Relaxed structures: amorphous Sb37Ge24Se39

A learned potential made each cell by melting and quenching, and DFT then relaxed it at 0 K.

A cell of the glass, with its volume free (Ge23Sb36Se38), relaxed in r2SCAN+rVV10:
97
Lattice="14.2057 0 0 0 14.2057 0 0 0 14.2057" pbc="T T T"
Sb 1.814 3.252 0.206
Ge 11.191 0.048 0.391
Sb 12.772 4.579 0.378
Sb 10.022 5.52 0.397
Sb 1.946 9.002 0.391
Se 7.591 10.091 0.362
Ge 5.276 10.628 0.41
Ge 12.147 11.922 0.492
Se 8.924 13.623 1.026
Se 8.952 3.228 1.088
Se 2.113 6.55 1.283
Se 12.819 8.477 1.29
Sb 5.765 0.652 1.355
Sb 1.754 13.258 1.393
Ge 3.159 1.362 1.59
Sb 12.406 1.784 2.091
Se 4.335 9.953 2.502
Se 7.963 7.011 2.631
Ge 10.782 10.692 2.599
Sb 6.502 3.115 3.311
Sb 12.098 6.778 3.309
Ge 3.181 11.928 3.314
Sb 13.884 13.778 3.393
Ge 9.85 8.319 3.487
Se 4.634 6.085 3.799
Se 13.014 10.538 3.759
Ge 2.707 2.246 3.882
Sb 0.787 4.085 3.875
Sb 2.123 6.695 3.862
Ge 10.53 2.161 4.005
Sb 8.175 0.898 4.069
Ge 8.026 5.207 4.2
Se 5.017 13.2 4.293
Se 9.963 12.238 4.568
Se 10.294 4.482 4.714
Sb 7.829 10.757 4.812
Se 1.908 10.885 5.025
Se 1.377 0.622 5.093
Sb 13.483 8.435 5.331
Sb 4.775 2.404 5.56
Se 11.749 1.224 5.831
Se 9.073 8.718 5.793
Ge 4.815 5.033 5.944
Ge 3.818 9.654 6.157
Sb 12.16 11.933 6.323
Ge 7.108 5.746 6.398
Ge 4.81 11.979 6.351
Se 7.859 1.286 6.616
Sb 0.23 3.197 6.58
Se 13.508 5.638 7.108
Se 7.186 12.004 7.082
Sb 11.709 9.308 7.495
Sb 2.997 6.139 7.567
Sb 6.392 7.977 7.703
Se 3.54 13.453 7.76
Sb 10.141 1.191 7.92
Sb 8.623 4.249 7.93
Sb 2.652 3.413 8.212
Se 10.169 6.409 8.344
Se 10.433 12.804 8.362
Se 14.153 12.28 8.456
Se 3.164 9.728 8.596
Ge 6.794 10.421 9.133
Sb 5.55 1.729 9.196
Ge 8.503 7.754 9.377
Sb 13.809 9.87 9.5
Ge 3.695 11.876 9.533
Sb 13.73 5.877 9.692
Sb 4.794 6.692 9.726
Ge 12.451 13.652 9.745
Sb 6.557 4.336 9.949
Se 9.072 10.012 9.929
Se 1.014 3.751 10.226
Sb 11.561 4.043 10.25
Se 7.872 0.867 10.256
Se 5.839 12.063 10.605
Sb 1.757 0.604 10.699
Ge 12.413 11.537 11.198
Se 2.225 12.312 11.327
Se 8.084 6.697 11.497
Sb 8.457 2.911 11.745
Sb 4.303 1.46 11.8
Se 11.641 7.794 11.787
Ge 10.286 5.785 11.92
Ge 12.601 2.871 12.437
Sb 3.644 4.212 12.361
Se 10.757 1.215 12.485
Se 0.975 7.792 12.478
Se 10.645 10.912 12.98
Se 13.938 11.578 13.046
Se 4.113 9.209 13.112
Sb 8.269 12.153 13.14
Sb 0.341 1.132 13.178
Ge 13.149 7.075 13.527
Se 5.019 12.897 13.835
Ge 6.912 2.652 13.959
Se 5.64 4.671 14.04

A cell of the glass, with its volume free (Ge24Sb36Se38), relaxed in r2SCAN+rVV10:
98
Lattice="14.2129 0 0 0 14.2129 0 0 0 14.2129" pbc="T T T"
Se 4.648 1.366 0.044
Se 9.418 11.986 0.018
Ge 7.808 8.214 0.114
Sb 13.132 9.808 0.439
Ge 13.078 4.797 0.584
Se 4.09 7.523 0.807
Se 1.423 13.464 0.824
Ge 7.566 10.642 0.873
Se 6.611 4.408 0.959
Sb 8.659 5.955 1.379
Se 0.865 5.805 1.478
Sb 1.316 1.665 1.771
Se 13.026 0.971 1.992
Ge 4.483 5.086 2.002
Sb 1.685 10.38 2.196
Sb 11.984 11.639 2.364
Sb 4.487 10.821 2.489
Se 12.094 4.732 2.807
Sb 11.814 8.777 2.773
Se 7.225 13.796 2.948
Se 9.97 1.343 3.224
Se 8.108 10.13 3.178
Sb 4.596 13.598 3.224
Ge 12.046 2.444 3.55
Sb 2.082 7.934 3.622
Se 5.407 6.489 3.872
Se 5.101 2.597 4.053
Se 1.672 0.771 4.201
Sb 0.063 11.674 4.174
Ge 7.944 12.135 4.498
Se 8.373 4.323 4.724
Sb 13.84 8.865 4.889
Ge 6.043 4.58 5.073
Se 10.305 12.27 5.232
Sb 8.576 1.813 5.328
Ge 3.155 2.212 5.417
Sb 8.197 8.009 5.389
Sb 1.876 4.536 5.493
Ge 4.351 12.957 5.831
Sb 3.716 8.587 5.929
Ge 12.612 2.193 5.985
Se 11.4 6.265 6.043
Sb 10.421 9.688 6.182
Sb 2.425 11.106 6.295
Ge 6.233 9.501 6.423
Se 13.487 0.034 6.531
Ge 6.516 12.007 6.545
Se 10.501 2.134 7.124
Ge 14.162 3.762 7.138
Se 3.676 0.653 7.164
Se 5.756 4.986 7.376
Sb 9.173 6.402 7.577
Se 13.158 11.117 7.739
Sb 3.229 5.636 7.807
Ge 12.907 5.774 7.794
Sb 11.494 13.184 7.834
Sb 8.041 13.516 8.348
Se 0.333 7.429 8.379
Se 9.284 10.445 8.38
Se 6.619 1.454 8.674
Ge 6.085 9.155 8.866
Ge 2.834 10.829 8.932
Se 3.177 3.383 9.226
Sb 0.743 2.553 9.399
Sb 8.416 3.232 9.529
Ge 9.809 8.258 9.505
Se 3.777 8.647 9.487
Sb 13.034 9.365 9.688
Se 4.309 12.606 9.676
Se 11.691 5.098 9.758
Se 7.323 7.391 9.877
Se 11.693 0.753 10.374
Ge 5.84 10.978 10.513
Ge 1.005 10.79 10.575
Se 0.558 13.146 10.668
Se 7.896 12.284 10.781
Sb 13.938 4.731 11.07
Ge 9.556 1.555 11.341
Sb 4.88 5.748 11.333
Se 11.433 11.323 11.269
Sb 5.375 1.5 11.682
Sb 6.987 3.864 12.015
Se 1.407 7.757 12.125
Sb 12.718 13.387 12.228
Se 9.234 8.681 12.399
Ge 4.801 9.955 12.503
Sb 7.651 14.205 12.635
Se 3.183 4.481 12.936
Sb 9.756 5.325 12.946
Sb 2.158 10.15 12.902
Sb 13.247 2.739 13.066
Ge 5.657 7.701 13.112
Sb 3.062 13.85 13.053
Ge 10.787 10.228 13.366
Se 11.989 6.542 13.617
Sb 10.425 2.614 13.663
Ge 2.26 6.428 13.868
Sb 5.337 11.977 14.164

A cell of the glass, with its volume free (Ge24Sb38Se40), relaxed in r2SCAN+rVV10:
102
Lattice="14.391 0 0 0 14.391 0 0 0 14.391" pbc="T T T"
Ge 10.818 8.316 0.073
Se 3.68 1.631 0.272
Sb 12.972 6.36 0.382
Sb 6.042 13.005 0.835
Sb 4.541 4.877 0.949
Sb 9.145 10.337 0.858
Sb 2.229 8.46 1.021
Se 13.441 10.188 1.131
Se 1.83 12.689 1.062
Se 9.84 1.866 1.294
Ge 11.966 3.213 1.25
Ge 3.731 14.056 1.651
Sb 2.318 3.387 2.126
Sb 6.358 8.699 2.166
Ge 2.687 10.766 2.264
Se 13.448 1.167 2.352
Ge 5.149 11.032 2.393
Sb 14.163 7.979 2.456
Sb 11.103 14.378 2.642
Sb 3.994 7.04 2.764
Se 7.861 5.57 3.255
Sb 13.085 11.503 3.329
Se 11.32 4.391 3.524
Se 0.476 4.961 3.584
Ge 9.233 2.923 3.837
Sb 9.732 7.486 3.838
Se 7.661 13.397 3.942
Sb 9.488 11.414 3.961
Sb 5.923 1.776 4.244
Sb 3.779 14.266 4.397
Sb 1.379 11.384 4.504
Se 11.882 9.624 4.626
Ge 5.587 12.232 4.56
Sb 12.96 2.65 4.659
Se 4.723 4.075 4.818
Sb 7.672 9.271 4.765
Se 10.758 1.047 5.093
Ge 6.813 5.106 5.337
Se 1.005 9.006 5.434
Se 1.722 2.379 5.845
Sb 3.488 8.343 5.834
Ge 1.077 4.717 5.912
Sb 12.822 6.939 5.982
Se 10.248 6.759 6.28
Se 8.378 3.666 6.478
Ge 10.274 11.934 6.52
Se 6.429 6.939 6.797
Se 12.588 12.656 6.839
Sb 6.919 1.438 6.937
Se 13.325 4.567 7.05
Ge 5.957 11.317 6.995
Se 3.698 10.393 7.414
Sb 2.671 13.513 7.418
Sb 2.799 6.003 7.546
Se 8.858 13.311 7.869
Ge 2.716 1.789 7.96
Se 10.34 10.03 8.051
Se 5.104 13.377 8.233
Sb 5.002 3.086 8.277
Se 13.223 8.199 8.278
Se 12.59 1.376 8.47
Sb 12.727 11.261 9.02
Sb 6.836 5.59 9.111
Ge 0.869 7.199 9.123
Se 10.784 4.998 9.23
Se 0.571 12.92 9.483
Ge 9.169 11.66 9.617
Se 1.402 2.891 9.721
Sb 8.424 7.897 9.826
Sb 6.647 10.129 9.813
Se 9.064 1.829 9.889
Ge 11.268 2.723 9.883
Se 4.511 6.286 10.09
Se 2.003 8.994 10.283
Ge 14.034 0.951 10.446
Se 11.216 12.882 10.586
Ge 4.473 8.632 10.666
Ge 5.152 2.239 10.838
Se 14.12 5.935 11.092
Ge 11.492 6.163 11.19
Sb 6.659 14.307 11.198
Ge 2.889 2.921 11.779
Se 6.499 4.02 11.851
Sb 11.484 8.978 11.886
Se 2.834 13.981 11.906
Se 12.246 2.514 12.03
Ge 8.575 2.801 12.044
Sb 1.082 12.073 11.989
Ge 7.685 7.731 12.413
Sb 4.942 12.397 12.599
Sb 14.173 8.026 12.722
Ge 11.897 11.675 12.689
Sb 7.41 10.378 12.849
Sb 2.812 5.428 12.999
Sb 10.585 4.373 13.135
Se 13.613 13.373 13.192
Se 7.922 0.824 13.253
Sb 5.241 8.437 13.297
Ge 1.548 1.39 13.355
Se 8.925 6.65 14.187
Sb 0.597 4.113 14.289
Se 10.261 12.485 14.282

A cell of the glass, with its volume free (Ge24Sb36Se38), relaxed in r2SCAN+rVV10:
98
Lattice="14.2327 0 0 0 14.2327 0 0 0 14.2327" pbc="T T T"
Se 4.688 12.134 0.146
Sb 2.689 7.431 0.226
Sb 0.14 4.299 0.262
Ge 10.409 14.102 0.27
Sb 9.298 3.198 0.776
Se 13.087 7.625 0.927
Ge 3.162 13.798 0.941
Sb 2.888 4.71 1.153
Sb 12.57 10.182 1.154
Se 6.678 9.351 1.349
Sb 10.071 5.914 1.514
Se 4.525 1.415 1.567
Se 7.93 13.145 1.936
Sb 12.731 2.632 1.993
Ge 6.055 11.552 1.953
Se 10.172 9.685 2.245
Sb 1.103 13.041 2.415
Se 11.548 13.235 2.399
Se 7.17 2.993 2.502
Sb 2.596 9.125 2.534
Sb 0.939 1.653 3.134
Ge 9.779 11.863 3.087
Sb 12.028 5.036 3.495
Sb 7.896 5.687 3.525
Ge 6.187 9.008 3.68
Sb 0.425 7.713 3.826
Sb 7.282 0.839 3.946
Sb 1.489 5.06 3.964
Se 4.256 7.651 3.955
Se 5.384 11.243 4.2
Sb 10.015 1.55 4.594
Se 12.965 11.067 4.639
Se 8.098 8.148 4.745
Sb 2.194 12.989 5.093
Se 3.854 2.473 5.239
Sb 11.684 8.839 5.171
Sb 9.896 4.367 5.343
Se 8.866 11.913 5.287
Sb 14.07 0.383 5.467
Ge 3.521 4.835 5.729
Ge 5.961 5.58 5.771
Ge 0.669 11.037 6.098
Sb 14.225 4.457 6.378
Sb 1.237 8.417 6.541
Ge 10.195 10.499 6.779
Se 6.119 0.021 7.013
Se 6.971 3.757 7.09
Ge 5.188 2.189 7.176
Sb 10.208 0.735 7.349
Sb 1.338 1.978 7.251
Se 13 8.22 7.337
Ge 11.539 3.158 7.645
Se 6.029 9.578 7.725
Ge 11.533 12.475 7.691
Ge 6.146 7.15 7.786
Sb 2.081 5.571 8.013
Ge 14.013 12.082 8.17
Se 8.487 6.95 8.345
Ge 8.388 9.358 8.253
Ge 7.736 0.671 8.743
Sb 2.958 10.32 9.164
Sb 13.533 2.056 9.27
Se 4.082 2.486 9.276
Se 9.952 3.744 9.402
Sb 1.075 13.988 9.532
Se 7.593 12.68 9.674
Se 0.233 10.231 9.809
Se 13.007 6.003 9.924
Se 4.86 6.357 9.913
Se 11.507 12.74 10.118
Ge 6.242 1.996 10.371
Sb 0.707 4.325 10.409
Sb 2.758 7.801 10.639
Se 8.65 9.847 10.62
Sb 10.96 8.712 10.814
Ge 11.167 4.975 11.029
Se 4.056 11.577 11.018
Se 7.245 4.03 11.165
Ge 9.392 12.997 11.159
Ge 11.736 1.341 11.584
Se 9.283 1.018 11.822
Sb 6.53 7.343 11.845
Sb 13.922 11.93 11.979
Se 5.754 0.491 12.167
Se 10.037 6.709 12.194
Sb 3.39 3.93 12.584
Sb 4.319 9.235 12.639
Sb 1.081 2.229 12.688
Ge 11.741 10.455 12.807
Se 11.583 3.533 12.873
Se 2.072 14.063 13.094
Ge 0.339 8.051 13.155
Se 9.696 11.774 13.261
Se 12.679 0.062 13.566
Ge 5.174 2.267 13.633
Ge 7.101 3.845 13.557
Se 1.114 10.433 13.634
Se 6.159 6.013 14.095

A cell of the glass, with its volume free (Ge24Sb38Se40), relaxed in r2SCAN+rVV10:
102
Lattice="14.3883 0 0 0 14.3883 0 0 0 14.3883" pbc="T T T"
Ge 8.039 6.336 0.041
Sb 0.829 3.365 0.087
Se 9.128 4.16 0.068
Sb 5.901 10.4 0.393
Se 5.781 6.137 0.459
Sb 8.238 0.057 0.556
Sb 3.111 10.878 0.647
Se 1.764 14.163 0.657
Se 12.584 3.376 0.768
Ge 11.174 5.909 0.929
Se 11.376 10.599 1.042
Se 13.489 7.167 1.446
Sb 5.748 13.16 1.371
Sb 7.354 2.681 1.512
Sb 12.193 0.006 2.013
Sb 13.778 9.724 2.049
Se 9.201 7.285 2.056
Ge 3.156 7.753 2.145
Sb 5.784 8.402 2.544
Se 2.73 5.438 2.7
Ge 10.131 9.536 2.709
Se 4.631 1.86 3.036
Ge 1.35 13.906 2.995
Ge 12.529 3.894 3.125
Se 8.417 11.068 3.26
Se 13.713 12.671 3.288
Sb 9.27 1.832 3.622
Ge 13.586 6.1 3.62
Se 6.567 5.13 3.697
Se 1.851 8.984 3.777
Se 1.183 1.698 3.915
Ge 13.177 1.687 3.896
Se 10.286 4.218 3.897
Se 3.102 12.615 3.944
Sb 12.157 9.386 4.512
Ge 4.551 0.006 4.591
Ge 5.65 3.211 4.792
Sb 1.556 6.407 4.849
Se 5.178 9.863 4.78
Se 6.827 13.762 4.77
Se 11.876 6.929 5.08
Ge 7.465 10.093 5.262
Se 8.546 7.965 5.536
Ge 6.955 6.213 5.808
Se 12.097 1.033 5.883
Se 0.19 4.14 5.933
Sb 7.553 1.681 5.988
Se 3.891 4.024 6.16
Se 10.431 12.34 6.196
Se 4.098 0.638 6.835
Sb 4.536 6.502 6.941
Se 13.984 12.175 6.855
Se 8.344 4.66 6.956
Ge 12.026 10.672 7.053
Sb 11.979 3.426 7.17
Se 0.171 8.445 7.174
Ge 8.492 11.332 7.228
Sb 1.498 0.831 7.269
Sb 3.575 10.919 7.331
Ge 0.957 10.573 7.999
Sb 1.358 3.574 8.192
Se 9.966 2.231 8.561
Se 9.19 9.56 8.695
Se 11.56 6.206 8.829
Sb 7.893 13.427 8.784
Sb 4.715 8.853 9.012
Se 13.487 2.563 9.133
Sb 4.779 12.877 9.169
Sb 10.957 13.588 9.246
Sb 8.193 5.925 9.252
Ge 13.922 7.181 9.259
Sb 5.383 2.454 9.531
Sb 5.351 5.335 9.496
Ge 10.812 10.844 9.935
Sb 2.069 13.961 9.864
Ge 12.693 9.159 10.312
Se 0.239 10.777 10.385
Ge 13.736 13.148 10.351
Sb 2.394 8.128 10.516
Sb 9.289 3.62 10.656
Sb 2.752 2.191 10.834
Sb 11.9 4.882 11.045
Sb 5.398 10.767 11.18
Ge 7.683 12.29 11.245
Sb 3.005 5.424 11.487
Se 10.648 0.347 11.585
Se 9.665 11.063 12.146
Sb 6.228 3.219 12.188
Sb 7.189 0.356 12.284
Se 8.673 7.375 12.407
Sb 3.13 12.081 12.45
Se 14.189 1.745 12.647
Sb 4.412 7.622 12.679
Se 12.491 8.665 12.66
Ge 11.047 6.74 12.824
Se 13.362 12.448 12.845
Se 0.657 5.421 12.947
Ge 10.826 13.04 13.335
Ge 4.848 13.952 13.341
Sb 3.868 2.107 13.474
Ge 13.91 0.008 14.25
Sb 2.1 8.347 14.152

A cell of the glass, with its volume free (Ge24Sb36Se38), relaxed in r2SCAN+rVV10:
98
Lattice="14.2004 0 0 0 14.2004 0 0 0 14.2004" pbc="T T T"
Ge 12.959 3.263 0.346
Ge 10.482 0.735 0.479
Ge 10.659 4.332 0.531
Se 7.286 4.866 0.472
Ge 3.647 11.926 0.489
Sb 1.383 13.335 0.775
Ge 5.895 0.867 1.021
Se 0.107 6.195 1.283
Ge 8.589 12.128 1.55
Sb 10.139 6.733 1.664
Se 10.849 12.932 1.678
Se 3.621 1.409 1.754
Se 10.004 2.518 2.001
Sb 4.232 6.555 2.079
Ge 6.653 9.532 2.214
Se 0.05 2.514 2.298
Ge 1.704 4.48 2.285
Sb 0.72 9.569 2.261
Se 8.823 10.198 2.964
Sb 4.959 11.509 2.988
Sb 6.993 13.679 3.055
Se 3.02 8.681 3.239
Sb 0.233 12.341 3.26
Se 6.351 7.456 3.361
Ge 13.63 6.49 3.51
Sb 6.893 3.644 3.801
Se 13.157 8.731 4.042
Ge 4.467 4.651 4.08
Ge 12.449 2.392 4.162
Sb 3.468 2.065 4.269
Se 11.798 5.008 4.362
Se 1.266 5.501 4.598
Sb 2.655 13.139 4.666
Sb 6.065 1.386 5.409
Se 9.858 2.063 5.57
Sb 8.201 5.539 5.675
Sb 4.888 10.326 5.833
Se 2.264 10.757 5.849
Se 9.503 12.496 5.989
Sb 4.237 6.396 6.12
Se 14.078 2.541 6.189
Sb 13.238 4.919 6.654
Se 13.072 11.288 6.673
Ge 10.666 0.156 6.844
Se 11.134 8.497 6.857
Sb 13.418 13.998 6.899
Se 7.563 9.621 7.017
Se 5.474 12.483 7.155
Se 6.26 5.464 7.444
Se 0.479 8.21 7.438
Ge 8.935 7.631 7.476
Se 4.55 2.004 7.554
Sb 9.015 3.505 7.569
Sb 3.273 13.914 7.562
Se 2.657 5.069 7.773
Ge 9.109 11.266 8.115
Ge 0.8 10.598 8.215
Se 11.285 4.492 8.389
Ge 11.696 11.612 8.734
Ge 2.025 7.074 8.863
Se 3.748 8.679 8.986
Se 9.912 0.767 9.071
Sb 12.162 7.723 9.1
Sb 7.893 13.316 9.526
Sb 12.813 13.957 9.748
Sb 2.391 2.558 9.951
Se 9.447 7.616 10.001
Se 12.726 10.026 10.244
Sb 5.748 7.744 10.436
Ge 9.103 10.018 10.417
Sb 3.371 11.693 10.392
Se 6.647 10.2 10.594
Sb 0.087 4.195 10.805
Sb 4.445 4.338 10.975
Se 1.198 6.581 11.016
Sb 1.07 13.214 11.117
Sb 6.833 2.707 11.151
Sb 4.96 14.09 11.252
Sb 9.37 12.549 11.913
Sb 10.337 4.214 12.069
Sb 7.888 5.656 12.158
Se 12.082 6.185 12.17
Sb 2.573 1.155 12.45
Ge 3.284 10.366 12.774
Se 1.039 9.587 12.874
Sb 4.57 8.061 13.089
Sb 13.89 11.784 13.217
Se 8.619 0.673 13.256
Se 0.723 3.7 13.255
Se 10.315 9.538 13.282
Se 12.446 1.172 13.437
Se 4.004 3.778 13.502
Ge 7.446 11.601 13.555
Ge 6.247 2.896 13.747
Ge 8.775 7.734 13.727
Ge 5.498 13.189 13.663
Ge 6.802 9.211 14.001
Sb 12.156 7.911 14.178
